Relaxed crystal structures

CsLaS2 (R-3m), relaxed in HSEsol:
{"group": "R-3m", "cell": {"a": 4.286, "c": 23.853}, "sites": [["Cs", "3a", 0, 0, 0], ["La", "3b", 0, 0, 0.5], ["S", "6c", 0, 0, 0.2296]]}

RbLaS2 (R-3m), relaxed in HSEsol:
{"group": "R-3m", "cell": {"a": 4.338, "c": 26.678}, "sites": [["Rb", "3a", 0, 0, 0], ["La", "3b", 0, 0, 0.5], ["S", "6c", 0, 0, 0.1126]]}

TlLaS2 (R-3m), relaxed in HSEsol:
{"group": "R-3m", "cell": {"a": 4.226, "c": 21.977}, "sites": [["Tl", "3a", 0, 0, 0], ["La", "3b", 0, 0, 0.5], ["S", "6c", 0, 0, 0.236]]}
